Relaxed structures: P4/mcc NbTe4(100) on P6/mmm TaB2(10-12)

3 cells of NbTe4(100) on 7 of TaB2(10-12), with [010] along [10-1-1]; the film is strained by +4.3% and −4.1% in the plane and +0.4% along its normal. The learned potential PET-MAD placed the film on the substrate, for up to three pairs of terminations. DFT then relaxed up to 6 Å on each side of the interface, with the rest of the substrate held and the rest of the film rigid, and the same atoms of each slab alone.

The interface (112 B, 12 Nb, 56 Ta and 48 Te atoms), relaxed in r2SCAN+rVV10:
228
Lattice="0 6.2812 0 -21.5738 0 0 0 0 38.4" pbc="T T F"
B -21.571 4.449 7.329
B -18.489 4.449 7.329
B -15.407 4.449 7.329
B -12.325 4.449 7.329
B -9.243 4.449 7.329
B -6.161 4.449 7.329
B -3.079 4.449 7.329
B -20.031 5.237 7.582
B -16.949 5.237 7.582
B -13.867 5.237 7.582
B -10.785 5.237 7.582
B -7.703 5.237 7.582
B -4.621 5.237 7.582
B -1.539 5.237 7.582
Ta -20.032 2.974 8.158
Ta -16.95 2.974 8.158
Ta -13.868 2.974 8.158
Ta -10.786 2.974 8.158
Ta -7.704 2.974 8.158
Ta -4.622 2.974 8.158
Ta -1.54 2.974 8.158
B -20.032 0.523 8.382
B -16.95 0.523 8.382
B -13.868 0.523 8.382
B -10.786 0.523 8.382
B -7.704 0.523 8.382
B -4.622 0.523 8.382
B -1.54 0.523 8.382
B -18.491 1.267 8.835
B -15.409 1.267 8.835
B -12.327 1.267 8.835
B -9.245 1.267 8.835
B -6.163 1.267 8.835
B -3.081 1.267 8.835
B 0.001 1.267 8.835
Ta -18.491 5.211 9.514
Ta -15.409 5.211 9.514
Ta -12.327 5.211 9.514
Ta -9.245 5.211 9.514
Ta -6.163 5.211 9.514
Ta -3.081 5.211 9.514
Ta 0.001 5.211 9.514
B -18.492 2.789 9.943
B -15.41 2.789 9.943
B -12.328 2.789 9.943
B -9.246 2.789 9.943
B -6.164 2.789 9.943
B -3.082 2.789 9.943
B 0 2.789 9.943
B -20.033 3.577 10.406
B -16.951 3.577 10.406
B -13.869 3.577 10.406
B -10.787 3.577 10.406
B -7.705 3.577 10.406
B -4.623 3.577 10.406
B -1.541 3.577 10.406
Ta -20.032 1.198 10.84
Ta -16.95 1.198 10.84
Ta -13.868 1.198 10.84
Ta -10.786 1.198 10.84
Ta -7.704 1.198 10.84
Ta -4.622 1.198 10.84
Ta -1.54 1.198 10.84
B -20.033 5.116 11.341
B -16.951 5.116 11.341
B -13.869 5.116 11.341
B -10.787 5.116 11.341
B -7.705 5.116 11.341
B -4.623 5.116 11.341
B -1.541 5.116 11.341
B -18.492 5.878 11.799
B -15.41 5.878 11.799
B -12.328 5.878 11.799
B -9.246 5.878 11.799
B -6.164 5.878 11.799
B -3.082 5.878 11.799
B 0 5.878 11.799
Ta -18.492 3.489 12.253
Ta -15.41 3.489 12.253
Ta -12.328 3.489 12.253
Ta -9.246 3.489 12.253
Ta -6.164 3.489 12.253
Ta -3.082 3.489 12.253
Ta 0 3.489 12.253
B -18.49 1.113 12.724
B -15.411 1.113 12.724
B -12.326 1.114 12.723
B -9.246 1.117 12.719
B -6.159 1.116 12.717
B -3.083 1.119 12.715
B -0.002 1.115 12.725
B -20.033 1.878 13.185
B -16.951 1.875 13.184
B -13.869 1.88 13.182
B -10.785 1.875 13.181
B -7.697 1.877 13.188
B -4.624 1.877 13.176
B -1.545 1.876 13.19
Ta -4.629 5.775 13.64
Ta -20.036 5.763 13.669
Ta -16.95 5.773 13.667
Ta -13.868 5.757 13.666
Ta -10.786 5.777 13.662
Ta -7.704 5.769 13.663
Ta -1.535 5.778 13.663
B -20.033 3.397 14.136
B -13.868 3.397 14.133
B -10.785 3.397 14.15
B -7.702 3.405 14.129
B -1.535 3.407 14.142
B -16.951 3.395 14.156
B -4.628 3.394 14.155
B -21.563 4.168 14.61
B -18.5 4.16 14.614
B -15.401 4.157 14.614
B -12.332 4.16 14.61
B -9.237 4.163 14.602
B -6.173 4.163 14.6
B -3.082 4.16 14.589
Ta -21.571 1.775 15.038
Ta -18.503 1.768 15.031
Ta -15.398 1.764 15.031
Ta -12.334 1.767 15.027
Ta -9.229 1.77 15.022
Ta -6.167 1.779 15.024
Ta -3.091 1.779 15.016
B -9.231 5.707 15.542
B -3.089 5.704 15.516
B -18.499 5.698 15.568
B -15.402 5.696 15.568
B -12.328 5.699 15.566
B -6.164 5.701 15.56
B 0 5.712 15.571
B -4.632 0.162 15.925
B -20.041 0.2 16.013
B -16.952 0.171 15.99
B -13.863 0.193 16.01
B -10.771 0.178 15.981
B -7.675 0.208 16.012
B -1.566 0.198 15.995
Ta -16.952 4.06 16.387
Ta -10.776 4.065 16.378
Ta -4.619 4.089 16.41
Ta -1.54 4.088 16.369
Ta -20.037 4.084 16.484
Ta -13.863 4.078 16.488
Ta -7.716 4.087 16.454
B -20.042 1.778 17.096
B -13.861 1.771 17.096
B -10.771 1.849 17.107
B -7.687 1.799 17.096
B -16.952 1.855 17.143
B -1.561 1.867 17.101
B -18.495 2.488 17.311
B -15.408 2.483 17.312
B -12.314 2.484 17.31
B -9.238 2.495 17.294
B -6.162 2.545 17.311
B -0.011 2.495 17.324
B -3.071 2.577 17.328
B -4.609 2.071 17.614
Ta -9.25 0.208 17.742
Ta -3.149 0.277 17.683
Ta -18.45 0.21 17.779
Ta -15.459 0.211 17.779
Ta -12.252 0.216 17.772
Ta -0.076 0.23 17.783
Ta -6.05 0.304 17.794
Te -20.088 4.786 19.282
Te -13.83 4.777 19.273
Te -7.523 4.778 19.263
Te -1.875 0.494 20.056
Te -16.967 0.642 20.142
Te -10.637 0.607 20.068
Te -6.093 1.234 20.791
Te -2.403 3.841 21.285
Te -10.126 3.831 21.406
Te -16.98 3.904 21.485
Te -20.463 1.518 21.56
Te -13.553 1.536 21.608
Nb -8.367 5.909 22.112
Nb -3.995 5.952 22.209
Nb -18.485 5.995 22.596
Nb -15.501 6.003 22.622
Nb -11.421 5.983 22.594
Nb -0.995 5.965 22.562
Te -6.148 4.033 22.687
Te -20.533 4.066 23.192
Te -13.475 4.096 23.242
Te -2.647 1.845 23.335
Te -9.701 1.785 23.351
Te -17.007 1.873 23.556
Te -6.206 0.26 24.042
Te -20.573 0.509 24.572
Te -13.414 0.536 24.609
Te -9.679 5.051 24.563
Te -2.692 5.066 24.588
Te -17.006 5.034 24.768
Te -16.977 0.704 26.834
Te -9.786 0.704 26.834
Te -2.595 0.704 26.834
Te -20.575 4.944 26.831
Te -13.384 4.944 26.831
Te -6.193 4.944 26.831
Te -20.571 1.745 28.022
Te -13.38 1.745 28.022
Te -6.189 1.745 28.022
Te -16.977 3.901 28.021
Te -9.785 3.901 28.021
Te -2.594 3.901 28.021
Nb -18.771 5.967 28.925
Nb -15.177 5.968 28.925
Nb -11.58 5.967 28.925
Nb -7.986 5.968 28.925
Nb -4.389 5.967 28.925
Nb -0.795 5.968 28.925
Te -20.574 3.954 30.048
Te -13.382 3.954 30.048
Te -6.191 3.954 30.048
Te -16.977 1.705 30.053
Te -9.786 1.705 30.053
Te -2.595 1.705 30.053
Te -20.569 0.351 31.118
Te -13.378 0.351 31.118
Te -6.186 0.351 31.118
Te -16.973 5.299 31.113
Te -9.781 5.299 31.113
Te -2.59 5.299 31.113

The strained slab of P4/mcc NbTe4(100) alone (12 Nb and 48 Te atoms), relaxed in r2SCAN+rVV10:
60
Lattice="0 6.2812 0 -21.5738 0 0 0 0 24" pbc="T T F"
Te -9.823 0.375 6.627
Te -2.572 0.376 6.627
Te -20.61 5.319 6.628
Te -13.359 5.319 6.627
Te -16.985 0.519 6.957
Te -6.198 5.174 6.958
Te -20.65 1.74 7.692
Te -13.32 1.74 7.692
Te -9.863 3.954 7.692
Te -2.533 3.954 7.692
Te -6.198 1.603 7.86
Te -16.985 4.091 7.859
Nb -11.591 5.988 8.829
Nb -0.805 5.988 8.828
Nb -19.076 5.986 8.895
Nb -14.893 5.985 8.894
Nb -8.291 5.99 8.895
Nb -4.105 5.991 8.894
Te -16.985 1.706 9.726
Te -6.198 3.99 9.726
Te -9.877 1.835 9.771
Te -2.518 1.835 9.77
Te -20.664 3.859 9.771
Te -13.306 3.859 9.77
Te -6.2 0.65 10.904
Te -16.986 5.044 10.903
Te -20.654 0.694 10.994
Te -13.319 0.694 10.994
Te -9.867 4.999 10.994
Te -2.532 4.999 10.994
Te -16.996 0.726 13.102
Te -9.804 0.726 13.102
Te -2.613 0.726 13.102
Te -20.594 4.966 13.1
Te -13.402 4.966 13.1
Te -6.211 4.966 13.1
Te -20.589 1.767 14.29
Te -13.398 1.767 14.29
Te -6.207 1.767 14.29
Te -16.995 3.923 14.289
Te -9.804 3.923 14.289
Te -2.612 3.923 14.289
Nb -18.789 5.989 15.193
Nb -15.196 5.99 15.194
Nb -11.598 5.989 15.193
Nb -8.004 5.99 15.194
Nb -4.407 5.989 15.193
Nb -0.813 5.99 15.194
Te -16.995 1.727 16.321
Te -9.804 1.727 16.321
Te -2.613 1.727 16.321
Te -20.592 3.976 16.316
Te -13.4 3.976 16.316
Te -6.209 3.976 16.316
Te -20.587 0.373 17.387
Te -13.396 0.373 17.387
Te -6.205 0.373 17.387
Te -16.991 5.321 17.382
Te -9.8 5.321 17.382
Te -2.608 5.321 17.382

The interface (112 B, 12 Nb, 56 Ta and 48 Te atoms), relaxed in r2SCAN+rVV10:
228
Lattice="0 6.2812 0 -21.5738 0 0 0 0 38.4" pbc="T T F"
Ta -18.494 0.583 7.497
Ta -15.412 0.583 7.497
Ta -12.33 0.583 7.497
Ta -9.248 0.583 7.497
Ta -6.166 0.583 7.497
Ta -3.084 0.583 7.497
Ta -0.002 0.583 7.497
B -18.491 4.513 7.843
B -15.409 4.513 7.843
B -12.327 4.513 7.843
B -9.245 4.513 7.843
B -6.163 4.513 7.843
B -3.081 4.513 7.843
B 0.001 4.513 7.843
B -20.032 5.202 8.007
B -16.95 5.202 8.007
B -13.868 5.202 8.007
B -10.786 5.202 8.007
B -7.704 5.202 8.007
B -4.622 5.202 8.007
B -1.54 5.202 8.007
Ta -20.032 2.939 8.77
Ta -16.95 2.939 8.77
Ta -13.868 2.939 8.77
Ta -10.786 2.939 8.77
Ta -7.704 2.939 8.77
Ta -4.622 2.939 8.77
Ta -1.54 2.939 8.77
B -20.033 0.521 9.21
B -16.951 0.521 9.21
B -13.869 0.521 9.21
B -10.787 0.521 9.21
B -7.705 0.521 9.21
B -4.623 0.521 9.21
B -1.541 0.521 9.21
B -18.492 1.305 9.658
B -15.41 1.305 9.658
B -12.328 1.305 9.658
B -9.246 1.305 9.658
B -6.164 1.305 9.658
B -3.082 1.305 9.658
B 0 1.305 9.658
Ta -18.491 5.213 10.142
Ta -15.409 5.213 10.142
Ta -12.327 5.213 10.142
Ta -9.245 5.213 10.142
Ta -6.163 5.213 10.142
Ta -3.081 5.213 10.142
Ta 0.001 5.213 10.142
B -18.492 2.84 10.601
B -15.41 2.84 10.601
B -12.328 2.84 10.601
B -9.246 2.84 10.601
B -6.164 2.84 10.601
B -3.082 2.84 10.601
B 0 2.84 10.601
B -20.033 3.607 11.058
B -16.951 3.607 11.058
B -13.869 3.607 11.058
B -10.787 3.607 11.058
B -7.705 3.607 11.058
B -4.623 3.607 11.058
B -1.541 3.607 11.058
Ta -20.032 1.223 11.511
Ta -16.95 1.223 11.511
Ta -13.868 1.223 11.511
Ta -10.786 1.223 11.511
Ta -7.704 1.223 11.511
Ta -4.622 1.223 11.511
Ta -1.54 1.223 11.511
B -20.033 5.125 11.991
B -16.951 5.125 11.991
B -13.869 5.125 11.991
B -10.787 5.125 11.991
B -7.705 5.125 11.991
B -4.623 5.125 11.991
B -1.541 5.125 11.991
B -18.492 5.874 12.459
B -15.41 5.874 12.459
B -12.328 5.874 12.459
B -9.246 5.874 12.459
B -6.164 5.874 12.459
B -3.082 5.874 12.459
B 0 5.874 12.459
Ta -18.486 3.492 12.94
Ta -12.327 3.492 12.935
Ta -6.165 3.494 12.932
Ta -0.002 3.495 12.93
Ta -15.414 3.496 12.966
Ta -9.245 3.494 12.964
Ta -3.082 3.495 12.954
B -18.49 1.111 13.397
B -15.412 1.116 13.39
B -12.329 1.108 13.402
B -9.245 1.119 13.387
B -6.163 1.109 13.4
B -3.084 1.117 13.379
B 0.001 1.117 13.377
B -20.026 1.886 13.846
B -1.545 1.887 13.839
B -16.953 1.885 13.866
B -13.87 1.885 13.869
B -10.788 1.886 13.87
B -7.703 1.886 13.869
B -4.623 1.887 13.863
Ta -20.032 5.784 14.314
Ta -16.954 5.782 14.313
Ta -13.869 5.783 14.319
Ta -10.787 5.783 14.317
Ta -7.703 5.784 14.314
Ta -4.621 5.782 14.318
Ta -1.543 5.783 14.299
B -20.033 3.413 14.802
B -16.958 3.414 14.808
B -13.87 3.413 14.811
B -10.789 3.414 14.811
B -7.7 3.417 14.808
B -4.62 3.413 14.801
B -1.54 3.42 14.791
B -21.562 4.2 15.256
B -18.506 4.193 15.279
B -15.415 4.189 15.304
B -12.329 4.193 15.276
B -9.244 4.191 15.305
B -6.16 4.198 15.268
B -3.077 4.196 15.284
Ta -0.007 1.791 15.636
Ta -18.502 1.782 15.734
Ta -15.42 1.804 15.701
Ta -9.241 1.807 15.699
Ta -6.154 1.792 15.745
Ta -3.07 1.806 15.678
Ta -12.33 1.79 15.752
B -18.502 5.711 16.347
B -15.419 5.733 16.298
B -12.33 5.707 16.348
B -9.241 5.735 16.294
B -6.157 5.713 16.345
B -3.07 5.736 16.288
B -0.001 5.72 16.319
B -20.045 0.182 16.75
B -4.611 0.184 16.736
B -1.532 0.188 16.735
B -16.963 0.177 16.756
B -13.875 0.179 16.752
B -10.787 0.18 16.755
B -7.697 0.182 16.757
Ta -20.054 4.022 17.037
Ta -1.51 4.045 17.032
Ta -4.616 4.059 17.037
Ta -16.975 4.054 17.052
Ta -13.872 4.057 17.054
Ta -10.791 4.056 17.057
Ta -7.689 4.059 17.053
B -20.086 1.732 17.584
B -16.972 1.708 17.601
B -13.886 1.708 17.593
B -10.778 1.709 17.592
B -7.695 1.712 17.593
B -4.59 1.713 17.581
B -1.501 1.7 17.623
B -0.013 2.506 17.873
B -15.426 2.328 18.038
B -9.238 2.328 18.04
B -3.06 2.383 17.98
B -18.509 2.498 18.024
B -6.142 2.511 18.041
B -12.334 2.509 18.053
Te -15.432 4.102 19.416
Te -9.232 4.106 19.414
Te -3.048 4.119 19.408
Te -19.214 1.436 20.045
Te -5.74 1.517 20.096
Te -12.399 1.545 20.156
Te -1.663 0.896 21.109
Te -19.485 4.486 21.086
Te -15.974 0.663 21.416
Te -12.398 4.57 21.402
Te -5.725 4.609 21.393
Te -8.974 0.624 21.472
Nb -3.919 2.562 22.081
Nb -21.037 2.469 22.19
Nb -18.027 2.448 22.412
Nb -14.01 2.499 22.383
Nb -10.885 2.474 22.473
Nb -7.033 2.458 22.516
Te -1.644 4.387 22.769
Te -16.033 4.411 23.137
Te -19.654 0.261 23.181
Te -5.294 0.396 23.318
Te -8.973 4.422 23.261
Te -12.49 0.355 23.402
Te -1.71 1.802 24.048
Te -16.039 1.661 24.427
Te -8.938 1.601 24.539
Te -19.686 3.359 24.503
Te -5.251 3.402 24.514
Te -12.502 3.398 24.61
Te -19.674 1.441 26.726
Te -12.483 1.441 26.726
Te -5.291 1.441 26.726
Te -16.076 3.482 26.728
Te -8.885 3.482 26.728
Te -1.693 3.482 26.728
Te -16.075 0.398 27.915
Te -8.884 0.398 27.915
Te -1.692 0.398 27.915
Te -19.67 4.524 27.917
Te -12.478 4.524 27.917
Te -5.287 4.524 27.917
Nb -21.467 2.465 28.819
Nb -17.869 2.464 28.819
Nb -14.276 2.465 28.819
Nb -10.678 2.464 28.819
Nb -7.085 2.465 28.819
Nb -3.487 2.464 28.819
Te -19.672 0.451 29.942
Te -12.481 0.451 29.942
Te -5.29 0.451 29.942
Te -16.076 4.483 29.947
Te -8.884 4.483 29.947
Te -1.693 4.483 29.947
Te -16.071 1.796 31.008
Te -8.88 1.796 31.008
Te -1.689 1.796 31.008
Te -19.668 3.13 31.013
Te -12.476 3.13 31.013
Te -5.285 3.13 31.013
